Relaxed structures from a DFT study of these cases:
- the reaction Zr* + CH3CN(g) → Zr(CH3CN)* at a top Zr atom (originally bonded to 6 F) on β-ZrF4(100)
- the reaction Zr(CH3CN)* + 4 F* → Zr vacancy + ZrF4(CH3CN)(g) at a top Zr atom (originally bonded to 6 F) on β-ZrF4(100)
- the reaction Zr* + 4 F* → Zr vacancy + ZrF4(g) at a top Zr atom (originally bonded to 6 F) on β-ZrF4(100)
- the reaction Zr* + 4 F* + CH3CN(g) → Zr vacancy + ZrF4(CH3CN)(g) at a top Zr atom (originally bonded to 6 F) on β-ZrF4(100)
- the etch reaction ZrF4(s) + CH3CN(g) → ZrF4(CH3CN)(g) of bulk ZrF4 (C2/c)
- a top Zr atom (originally bonded to 6 F) carrying 1 CH3CN on β-ZrF4(100)

They can include metastable forms and reference structures, such as a clean host or a free molecule. Learned potentials proposed many of the starting structures, and made any amorphous part.

A slab (2 C, 128 F, 3 H, 1 N and 32 Zr atoms), relaxed in r2SCAN+rVV10 with the first 54 atoms held:
166
Lattice="12.5928 0 0 3.1541 12.1914 0 0 0 32.5" pbc="T T F"
F 8.293 0.229 6.013
F 3.203 1.425 6
F 3.574 6.325 6.014
F 11.076 7.521 6
F 10.513 4.226 6.604
F 6.764 6.041 6.618
F 5.794 10.322 6.604
F 14.638 12.137 6.618
F 1.495 4.386 6.896
F 9.369 10.482 6.896
F 5.878 0.895 7.079
F 13.751 6.991 7.079
F 4.005 3.724 7.285
F 11.879 9.819 7.285
Zr 4.113 1.719 7.613
Zr 2.83 5.574 7.57
Zr 11.987 7.815 7.613
Zr 10.704 11.67 7.57
F 10.845 2.102 8.087
F 6.126 8.197 8.088
F 8.74 5.354 8.188
F 4.021 11.45 8.188
F 11.486 5.972 8.32
F 6.767 12.068 8.32
F 4.787 5.819 8.4
F 12.66 11.915 8.4
Zr 11.532 0.152 8.48
Zr 10.416 4.125 8.471
Zr 6.812 6.248 8.48
Zr 5.697 10.221 8.471
F 7.436 0.999 9.049
F 2.662 2.151 9
F 2.717 7.094 9.049
F 10.536 8.247 9.001
F 0.376 1.393 9.327
F 5.309 2.244 9.284
F 8.855 3.015 9.265
F 12.305 3.808 9.312
F 6.688 4.335 9.289
F 8.249 7.488 9.327
F 13.182 8.34 9.285
F 4.135 9.111 9.265
F 7.586 9.904 9.312
F 14.561 10.431 9.289
F 2.225 4.56 9.396
F 10.1 10.656 9.396
F 10.72 0.757 10.428
Zr 7.088 2.545 10.386
Zr 1.327 2.974 10.4
F 10.132 5.055 10.414
F 6.001 6.853 10.428
Zr 2.369 8.641 10.386
Zr 9.201 9.069 10.4
F 5.413 11.15 10.414
F 1.833 1.195 11.443
F 14.083 7.046 11.436
F 9.703 7.284 11.45
F 6.213 0.96 11.455
F 8.641 1.645 11.491
F 3.092 3.345 11.503
F 8.027 4.054 11.462
F 13.401 4.642 11.545
F 3.92 7.737 11.485
F 10.963 9.429 11.492
F 3.309 10.152 11.46
F 8.664 10.743 11.534
F 12.28 2.462 11.565
F 5.621 3.476 11.557
F 7.563 8.556 11.562
F 13.498 9.57 11.556
Zr 9.381 5.388 12.346
Zr 4.661 11.49 12.343
F 12.21 0.1 12.366
Zr 10.607 1.463 12.368
F 10.287 3.484 12.394
F 7.493 6.193 12.369
Zr 5.885 7.563 12.367
F 5.572 9.587 12.382
F 12.961 11.782 12.745
F 5.097 5.683 12.759
F 11.39 5.679 12.775
F 6.666 11.782 12.773
F 12.474 7.884 13.145
F 10.558 11.263 13.109
F 4.615 1.786 13.171
Zr 4.305 3.815 13.177
F 2.697 5.184 13.152
Zr 13.407 5.995 13.154
Zr 12.172 9.912 13.173
Zr 8.677 12.074 13.16
F 1.505 0.674 13.954
F 6.909 1.217 14.01
F 9.291 1.775 13.983
F 13.082 4.056 14.039
F 8.615 4.323 14.029
F 9.382 6.743 13.965
F 2.18 7.378 13.96
F 4.573 7.895 13.967
F 8.37 10.135 14.033
F 3.9 10.441 14.017
F 11.8 1.871 14.084
F 2.673 2.853 14.058
F 6.235 3.629 14.071
F 7.086 7.968 14.072
F 10.541 8.927 14.056
F 14.083 9.761 14.077
F 4.837 0.165 15.101
Zr 0.971 2.324 15.14
Zr 7.818 2.703 15.128
F 4.201 4.614 15.118
F 12.749 6.298 15.095
Zr 8.848 8.397 15.135
Zr 3.1 8.841 15.129
F 12.012 10.716 15.098
F 9.611 3.179 16.098
F 4.881 9.253 16.105
F 0.251 0.669 16.219
F 2.616 1.483 16.224
F 6.045 2.19 16.204
F 1.901 3.928 16.241
F 8.05 6.752 16.187
F 3.51 7.033 16.177
F 10.465 7.534 16.236
F 13.934 8.316 16.223
F 8.257 0.957 16.268
F 9.751 9.982 16.256
F 12.205 3.044 16.5
F 7.401 4.199 16.547
F 7.445 9.142 16.471
F 15.268 10.354 16.493
Zr 4.484 1.095 17.042
Zr 3.361 5.146 17.036
Zr 12.372 7.212 17.037
F 11.492 5.338 17.107
Zr 11.221 11.212 17.061
F 5.409 5.708 17.24
F 6.695 11.458 17.197
F 13.267 11.598 17.215
F 4.103 3.2 17.353
F 14.107 6.075 17.434
F 11.938 9.256 17.359
F 9.35 12.146 17.422
Zr 10.643 3.576 17.916
Zr 7.344 5.733 17.918
Zr 15.206 11.895 17.921
Zr 5.988 9.535 17.951
F 11.064 1.514 18.127
F 9.307 5.351 18.204
F 4.423 10.913 18.217
F 7.112 7.645 18.474
F 4.632 8.319 18.55
F 9.013 2.934 18.702
F 4.287 1.157 18.925
F 3.425 5.149 18.927
F 12.172 7.161 18.907
F 11.278 11.278 18.936
N 0.87 1.162 19.037
F 11.784 3.846 19.421
F 6.834 4.944 19.546
F 6.803 10.106 19.558
F 14.655 11.167 19.567
C 1.446 1.89 19.715
H 3.104 3.065 20.118
C 2.145 2.804 20.568
H 1.54 3.704 20.692
H 2.318 2.33 21.534

A slab (2 C, 128 F, 3 H, 1 N and 32 Zr atoms), relaxed in r2SCAN+rVV10 with the first 54 atoms held:
166
Lattice="12.5928 0 0 3.1541 12.1914 0 0 0 32.5" pbc="T T F"
F 8.293 0.229 6.013
F 3.203 1.425 6
F 3.574 6.325 6.014
F 11.076 7.521 6
F 10.513 4.226 6.604
F 6.764 6.041 6.618
F 5.794 10.322 6.604
F 14.638 12.137 6.618
F 1.495 4.386 6.896
F 9.369 10.482 6.896
F 5.878 0.895 7.079
F 13.751 6.991 7.079
F 4.005 3.724 7.285
F 11.879 9.819 7.285
Zr 4.113 1.719 7.613
Zr 2.83 5.574 7.57
Zr 11.987 7.815 7.613
Zr 10.704 11.67 7.57
F 10.845 2.102 8.087
F 6.126 8.197 8.088
F 8.74 5.354 8.188
F 4.021 11.45 8.188
F 11.486 5.972 8.32
F 6.767 12.068 8.32
F 4.787 5.819 8.4
F 12.66 11.915 8.4
Zr 11.532 0.152 8.48
Zr 10.416 4.125 8.471
Zr 6.812 6.248 8.48
Zr 5.697 10.221 8.471
F 7.436 0.999 9.049
F 2.662 2.151 9
F 2.717 7.094 9.049
F 10.536 8.247 9.001
F 0.376 1.393 9.327
F 5.309 2.244 9.284
F 8.855 3.015 9.265
F 12.305 3.808 9.312
F 6.688 4.335 9.289
F 8.249 7.488 9.327
F 13.182 8.34 9.285
F 4.135 9.111 9.265
F 7.586 9.904 9.312
F 14.561 10.431 9.289
F 2.225 4.56 9.396
F 10.1 10.656 9.396
F 10.72 0.757 10.428
Zr 7.088 2.545 10.386
Zr 1.327 2.974 10.4
F 10.132 5.055 10.414
F 6.001 6.853 10.428
Zr 2.369 8.641 10.386
Zr 9.201 9.069 10.4
F 5.413 11.15 10.414
F 14.085 7.046 11.437
F 9.709 7.284 11.444
F 6.211 0.959 11.45
F 1.83 1.194 11.458
F 8.644 1.646 11.491
F 3.092 3.34 11.495
F 8.029 4.053 11.458
F 13.393 4.643 11.539
F 3.918 7.736 11.486
F 10.956 9.438 11.504
F 13.489 9.573 11.546
F 3.308 10.152 11.46
F 8.666 10.748 11.534
F 12.282 2.46 11.571
F 5.622 3.473 11.561
F 7.569 8.553 11.564
Zr 9.381 5.388 12.34
Zr 4.663 11.487 12.346
F 12.21 0.096 12.369
Zr 10.61 1.462 12.37
F 10.29 3.483 12.395
F 7.495 6.193 12.36
Zr 5.883 7.561 12.364
F 5.576 9.582 12.366
F 12.957 11.782 12.742
F 5.095 5.681 12.753
F 11.389 5.677 12.775
F 6.662 11.781 12.791
F 2.695 5.182 13.127
F 12.475 7.88 13.136
F 10.559 11.263 13.14
F 4.606 1.786 13.173
Zr 4.3 3.816 13.177
Zr 13.404 5.99 13.15
Zr 12.177 9.912 13.176
Zr 8.681 12.079 13.16
F 1.485 0.65 13.996
F 6.915 1.248 13.976
F 9.3 1.779 13.982
F 2.652 2.851 14.046
F 13.086 4.053 14.041
F 8.606 4.33 14.017
F 9.383 6.753 13.954
F 2.174 7.355 13.978
F 4.573 7.888 13.968
F 14.094 9.746 14.041
F 8.368 10.124 14.013
F 3.925 10.42 14.008
F 11.808 1.841 14.109
F 6.221 3.643 14.078
F 7.079 7.962 14.067
F 10.559 8.928 14.076
F 4.885 0.165 15.104
Zr 7.82 2.713 15.121
F 4.173 4.623 15.111
F 12.726 6.3 15.094
Zr 8.841 8.4 15.121
Zr 3.098 8.839 15.126
F 12.045 10.719 15.116
Zr 0.972 2.32 15.158
F 9.599 3.197 16.082
F 8.258 0.946 16.246
F 2.655 1.504 16.207
F 6.058 2.201 16.203
F 8.046 6.758 16.175
F 3.492 7.038 16.199
F 10.443 7.538 16.243
F 13.924 8.326 16.217
F 4.862 9.215 16.151
F 9.732 10 16.24
F 1.898 3.92 16.258
F 0.315 0.703 16.41
F 12.18 3.093 16.446
F 7.435 9.151 16.446
F 15.262 10.41 16.377
F 7.389 4.213 16.533
Zr 3.355 5.148 17.046
Zr 12.357 7.219 17.011
Zr 4.5 1.123 17.056
F 11.476 5.365 17.13
Zr 11.195 11.212 17.058
F 5.405 5.728 17.205
F 6.737 11.468 17.159
F 11.92 9.257 17.326
F 13.228 11.633 17.333
F 4.125 3.233 17.37
F 14.09 6.082 17.435
F 9.363 12.164 17.435
Zr 10.644 3.568 17.919
Zr 7.329 5.746 17.901
Zr 6.019 9.593 17.945
Zr 15.171 11.839 17.978
F 11.186 1.555 18.111
F 4.483 11.028 18.148
F 9.277 5.324 18.204
F 7.084 7.666 18.441
F 9.012 2.862 18.646
F 4.652 8.446 18.684
F 4.307 1.151 18.922
F 3.459 5.29 18.928
F 12.221 7.221 18.904
F 11.226 11.196 18.94
N 14.589 9.87 19.02
F 11.682 3.941 19.456
F 6.809 4.985 19.54
F 6.902 10.144 19.519
C 14.669 8.942 19.695
F 12.361 0.073 19.786
H 14.094 7.02 20.22
H 3.223 7.414 20.454
C 2.203 7.791 20.54
H 14.584 8.075 21.571

A molecule (2 C, 4 F, 3 H, 1 N and 1 Zr atoms), relaxed in r2SCAN+rVV10:
11
pbc="F F F"
Zr -0.278 1.776 -1.576
F 0.554 0.471 -2.705
F -2.111 1.484 -1.1
F 0.83 2.658 -0.284
F -0.495 3.197 -2.834
N 0.002 -0.038 0.032
C 0.138 -0.89 0.788
C 0.307 -1.959 1.738
H 0.758 -1.572 2.651
H 0.955 -2.727 1.316
H -0.661 -2.399 1.975
